Relaxed surfaces of Ti6Fe5CrN2 (R-3m)

Miller indices refer to the conventional cell with roughly a = 7.9 Å, c = 19.3 Å. A slab's termination, or an adsorbate's site, needn't be the most stable one. Unless it was free, the lattice is the bulk crystal's, which may come from another functional.

A (0001) slab (4 Cr, 20 Fe, 8 N and 24 Ti atoms, net moment 25.2 μB), relaxed in r2SCAN with the first 21 atoms held:
56
Lattice="7.8855 0 0 -3.9427 6.829 0 0 0 26.1724" pbc="T T F"
Ti 0 1.711 11.486
Ti -2.461 5.974 11.486
Ti 2.461 5.974 11.486
N 1.971 1.138 11.927
N 5.914 1.138 11.927
Fe 0 4.553 11.927
N 3.943 4.553 11.927
Ti 3.943 0.565 12.368
Ti 2.461 3.132 12.368
Ti 5.424 3.132 12.368
Fe 0 3.059 13.804
Fe -1.294 5.3 13.804
Fe 1.294 5.3 13.804
Ti 1.482 0.856 13.942
Ti 6.403 0.856 13.942
Ti 3.943 5.118 13.942
Cr 3.943 2.276 14.484
N 0 0 15.154
Fe 3.943 0 15.154
Fe -1.971 3.415 15.154
Fe 1.971 3.415 15.154
Fe 1.301 0.751 7.286
Fe 6.585 0.751 7.286
Fe 3.943 5.327 7.286
Ti 3.943 0.531 7.653
Ti 2.431 3.149 7.653
Ti 5.454 3.149 7.653
Cr 0 4.553 7.837
Fe 0 2.239 8.63
Fe -2.004 5.71 8.63
Fe 2.004 5.71 8.63
N 3.943 2.276 8.698
Cr 0 0 9.34
Ti 2.459 1.42 9.952
Ti 5.426 1.42 9.952
Fe -1.278 3.815 10.009
Fe 1.278 3.815 10.009
Ti 3.943 3.989 9.952
Fe 0 6.028 10.009
Cr 0 4.553 15.896
Ti 0 1.745 16.295
Ti -2.431 5.956 16.295
Ti 2.431 5.956 16.295
Fe 2.661 1.536 16.553
Fe 5.225 1.536 16.553
Fe 3.943 3.757 16.553
Ti -1.465 3.707 17.878
Ti 1.465 3.707 17.878
Ti 0 6.244 17.878
N 0 2.278 18.417
N -1.97 5.69 18.417
N 1.97 5.69 18.417
Fe 3.943 2.276 18.49
Ti 1.47 0.849 18.626
Ti 6.416 0.849 18.626
Ti 3.943 5.132 18.626

A (10-11) slab (4 Cr, 20 Fe, 8 N and 24 Ti atoms, net moment 24.2 μB), relaxed in r2SCAN with the first 21 atoms held:
56
Lattice="7.8855 0 0 -3.9427 6.8437 0 0 0 26.0928" pbc="T T F"
N 0 2.286 10.974
Fe 3.943 2.286 10.974
Fe -1.971 5.708 10.974
Fe 1.971 5.708 10.974
Fe 3.943 4.553 11.758
Ti 0 0.574 12.177
Ti -1.482 3.175 12.167
Ti 1.482 3.175 12.167
Fe 2.649 0.764 12.303
Fe 5.236 0.764 12.303
Cr 0 5.455 12.27
Ti 3.943 2.815 13.801
Ti -2.461 5.416 13.79
Ti 2.461 5.416 13.79
N 0 0 14.194
Fe 3.943 0 14.194
N -1.971 3.422 14.194
N 1.971 3.422 14.194
Ti 1.482 1.427 14.598
Ti 6.403 1.427 14.598
Ti 0 4.029 14.587
Ti -1.481 3.151 7.538
Ti 1.481 3.151 7.538
Ti 0 0.607 7.556
N 2 1.162 7.713
N 5.886 1.162 7.713
N 0 4.586 7.719
Fe 3.943 4.573 7.689
Ti 3.943 1.745 8.24
Ti -1.467 6.028 8.222
Ti 1.467 6.028 8.222
Fe 2.656 3.811 9.6
Fe 5.23 3.811 9.6
Cr 3.943 5.974 9.604
Ti 1.488 1.38 9.847
Ti 6.398 1.38 9.847
Ti 0 4.018 9.835
Fe 3.943 0.018 10.166
Cr 3.943 1.389 16.112
Fe -1.293 6.105 16.115
Fe 1.293 6.105 16.115
Ti 2.474 3.638 16.194
Ti 5.411 3.638 16.194
Ti 3.943 6.274 16.197
Fe 0 2.298 16.671
Fe 0 4.548 17.402
Fe 1.982 1.157 17.488
Fe 5.903 1.157 17.488
N 3.943 4.57 17.471
Fe 0 6.827 18.275
Ti -2.358 5.422 18.433
Ti 2.358 5.422 18.433
Ti 3.943 2.796 18.512
Fe -1.308 3.097 18.759
Fe 1.308 3.097 18.759
Cr 0 0.949 18.94

A (10-14) slab (6 Cr, 30 Fe, 12 N and 36 Ti atoms, net moment 40 μB), relaxed in r2SCAN with the first 28 atoms held:
84
Lattice="7.8855 0 0 0 11.1608 0 0 0 25.3712" pbc="T T F"
Cr 3.943 8.916 11.299
Fe 0 7.884 11.401
Ti 1.482 1.399 11.575
Ti 6.403 1.399 11.575
Ti 2.461 4.166 11.607
Ti 5.424 4.166 11.607
N 0 0 12.069
Fe 3.943 0 12.069
Fe 0 5.58 12.069
N 3.943 5.58 12.069
Ti 2.461 6.995 12.53
Ti 5.424 6.995 12.53
Ti 1.482 9.762 12.563
Ti 6.403 9.762 12.563
Fe 0 3.276 12.736
Cr 3.943 2.245 12.838
Ti 0 0.695 14.047
Fe 1.971 2.786 14.043
Fe 5.914 2.786 14.043
Ti 3.943 4.876 14.039
Fe 1.294 5.104 14.032
Fe 6.592 5.104 14.032
N 1.971 8.366 14.043
N 5.914 8.366 14.043
Ti 3.943 9.089 14.014
Fe 2.649 0.467 14.055
Fe 5.236 0.467 14.055
Ti 0 7.644 14.072
Cr 0 3.392 7.184
Fe 3.943 2.257 7.431
Ti 2.463 6.917 7.815
Ti 5.422 6.917 7.815
Ti 1.52 9.873 7.874
Ti 6.365 9.873 7.874
N 0 0.066 8.031
Fe 3.943 0.07 8.118
Fe 0 5.558 8.117
N 3.943 5.575 8.051
Ti 1.47 1.426 8.638
Ti 6.416 1.426 8.638
Fe 3.943 8.842 8.629
Ti 2.517 4.193 8.665
Ti 5.369 4.193 8.665
Cr 0 7.844 8.773
Fe 2.651 10.693 10.044
Fe 5.234 10.693 10.044
Ti 3.943 2.064 10.113
N 1.969 2.798 10.091
N 5.917 2.798 10.091
Ti 0 3.54 10.074
Fe 1.293 6.043 10.059
Fe 6.592 6.043 10.059
Fe 1.983 8.368 10.099
Fe 5.903 8.368 10.099
Ti 0 10.456 10.144
Ti 3.943 6.292 10.161
Cr 0 3.321 15.24
Fe 3.943 2.292 15.349
Ti 2.454 6.967 15.492
Ti 5.432 6.967 15.492
Ti 1.497 9.733 15.547
Ti 6.388 9.733 15.547
N 3.943 5.582 16.026
N 0 11.144 16.027
Fe 3.943 11.129 16.05
Fe 0 5.549 16.066
Ti 1.507 1.401 16.459
Ti 6.378 1.401 16.459
Ti 2.44 4.188 16.498
Ti 5.446 4.188 16.498
Cr 0 7.809 16.848
Fe 3.943 8.817 16.76
Ti 3.943 2.153 17.891
N 1.964 2.775 17.861
N 5.921 2.775 17.861
Ti 0 3.382 17.905
Ti 3.943 6.454 17.858
Ti 0 10.404 17.883
Fe 1.289 6.023 18.047
Fe 6.597 6.023 18.047
Fe 1.951 8.377 17.968
Fe 5.934 8.377 17.968
Fe 2.676 10.647 17.989
Fe 5.21 10.647 17.989

A (11-20) slab (6 Cr, 30 Fe, 12 N and 36 Ti atoms, net moment 37.8 μB), relaxed in r2SCAN with the first 28 atoms held:
84
Lattice="7.8982 0 0 0.0254 11.1607 0 0 0 25.2347" pbc="T T F"
Fe 0 0 11.293
Fe 3.949 0 11.293
Ti 1.95 2.068 11.293
Cr 7.134 2.246 11.293
Fe 4.622 2.302 11.293
Ti 5.939 4.88 11.293
N 0.013 5.58 11.293
N 3.962 5.58 11.293
Ti 1.985 6.28 11.293
Cr 0.79 8.914 11.293
Fe 3.302 8.858 11.293
Ti 5.973 9.093 11.293
Fe 5.913 0.472 12.586
Fe 2.01 10.689 12.586
Ti 0.471 4.165 12.774
Ti 3.465 4.183 12.775
Ti 4.459 6.978 12.775
Ti 7.453 6.996 12.774
N 1.981 2.79 13.264
Fe 5.93 2.79 13.264
Fe 1.994 8.371 13.264
N 5.943 8.371 13.264
Ti 0.497 1.398 13.753
Ti 3.491 1.415 13.754
Ti 4.433 9.745 13.754
Ti 7.427 9.763 13.753
Fe 5.947 5.109 13.942
Fe 1.977 6.052 13.942
Cr 4.769 3.334 7.133
Cr 3.155 7.827 7.133
Ti 5.929 0.568 7.447
Fe 7.247 3.29 7.357
Fe 0.013 5.58 7.354
Fe 3.962 5.58 7.449
Fe 0.676 7.871 7.357
Ti 1.994 10.592 7.447
N 0 0 7.477
N 3.949 0 7.494
Ti 1.907 3.682 7.487
Ti 6.016 7.478 7.487
Fe 5.972 5.116 8.607
Fe 1.951 6.044 8.607
Ti 0.488 1.397 8.852
Ti 3.506 1.393 8.899
Ti 4.418 9.767 8.899
Ti 7.436 9.764 8.852
N 1.993 2.802 9.306
Fe 5.94 2.776 9.282
Fe 1.984 8.385 9.282
N 5.93 8.359 9.306
Ti 0.452 4.167 9.841
Ti 3.475 4.193 9.818
Ti 4.449 6.968 9.818
Ti 7.471 6.993 9.841
Fe 5.907 0.476 10.006
Fe 2.016 10.685 10.006
N 0 0 15.238
N 3.949 0 15.246
Ti 5.918 0.739 15.241
Ti 2.032 3.532 15.169
Fe 0.013 5.58 15.208
Fe 3.962 5.58 15.199
Ti 5.891 7.628 15.169
Ti 2.005 10.422 15.241
Cr 4.683 3.304 15.293
Fe 7.219 3.278 15.269
Fe 0.705 7.883 15.269
Cr 3.24 7.856 15.293
Fe 5.939 5.105 16.61
Fe 1.985 6.056 16.61
Ti 0.531 1.392 16.696
Ti 3.456 1.431 16.663
Ti 4.468 9.729 16.663
Ti 7.393 9.769 16.696
Fe 5.953 2.723 17.262
N 1.973 2.787 17.282
Fe 1.971 8.438 17.262
N 5.951 8.374 17.282
Ti 0.452 4.127 17.447
Ti 7.471 7.034 17.447
Ti 3.509 4.127 17.462
Ti 4.414 7.033 17.462
Fe 6.016 0.523 17.871
Fe 1.907 10.638 17.871
